Relaxed structures from a DFT study of gaseous butyrolactone; name: γ-butyrolactone

They can include metastable forms and fragments. An ion may have rearranged or come apart. Learned potentials proposed many of the starting structures.

The neutral form of the molecule with SMILES O=C1CCCO1 (4 C, 6 H and 2 O atoms, singlet), relaxed in ωB97X-D3(BJ):
12
pbc="F F F"
O 2.435 0.963 -0.19
C 1.294 0.618 -0.113
C 0.707 -0.763 -0.353
C -0.672 -0.678 0.294
C -0.98 0.815 0.171
O 0.295 1.477 0.216
H 0.645 -0.91 -1.436
H 1.367 -1.527 0.053
H -0.617 -0.965 1.346
H -1.428 -1.296 -0.192
H -1.586 1.21 0.986
H -1.46 1.057 -0.782

The cation of the molecule with SMILES O=C1CCCO1 (4 C, 6 H and 2 O atoms, charge +1, doublet), relaxed in ωB97X-D3(BJ):
12
pbc="F F F"
O 2.426 0.908 -0.187
C 1.214 0.64 -0.102
C 0.72 -0.779 -0.354
C -0.67 -0.67 0.303
C -1.025 0.803 0.17
O 0.313 1.488 0.179
H 0.69 -0.896 -1.442
H 1.388 -1.529 0.067
H -0.616 -0.966 1.351
H -1.389 -1.311 -0.21
H -1.57 1.234 1.005
H -1.482 1.079 -0.779

The neutral form of the molecule with SMILES O=C1[CH]CCO1 (4 C, 5 H and 2 O atoms, doublet), relaxed in ωB97X-D3(BJ):
11
pbc="F F F"
O 2.596 -0.283 -0.646
C 1.429 -0.202 -0.362
C 0.645 0.971 -0.022
C -0.735 0.575 0.33
C -0.743 -0.925 -0.032
O 0.615 -1.3 -0.3
H 1.065 1.965 0.004
H -1.496 1.14 -0.216
H -0.932 0.736 1.398
H -1.332 -1.12 -0.931
H -1.111 -1.556 0.777

The cation of the molecule with SMILES O=C1[CH]CCO1 (4 C, 5 H and 2 O atoms, charge +1, singlet), relaxed in ωB97X-D3(BJ):
11
pbc="F F F"
O 2.397 -0.576 -0.7
C 1.268 -0.369 -0.454
C 0.666 0.749 0.418
C -0.717 0.405 0.529
C -0.995 -0.717 -0.342
O 0.207 -1.101 -0.95
H 0.667 1.685 -0.19
H -1.464 0.886 1.16
H 1.19 1.03 1.338
H -1.779 -0.462 -1.079
H -1.439 -1.529 0.269

The anion of the molecule with SMILES O=C1[CH]CCO1 (4 C, 5 H and 2 O atoms, charge -1, singlet), relaxed in ωB97X-D3(BJ):
11
pbc="F F F"
O 2.618 -0.345 -0.591
C 1.427 -0.147 -0.325
C 0.623 0.971 -0.17
C -0.723 0.574 0.365
C -0.731 -0.906 -0.041
O 0.619 -1.325 -0.098
H 1.032 1.972 -0.141
H -1.583 1.096 -0.078
H -0.825 0.676 1.464
H -1.184 -1.01 -1.041
H -1.273 -1.556 0.657
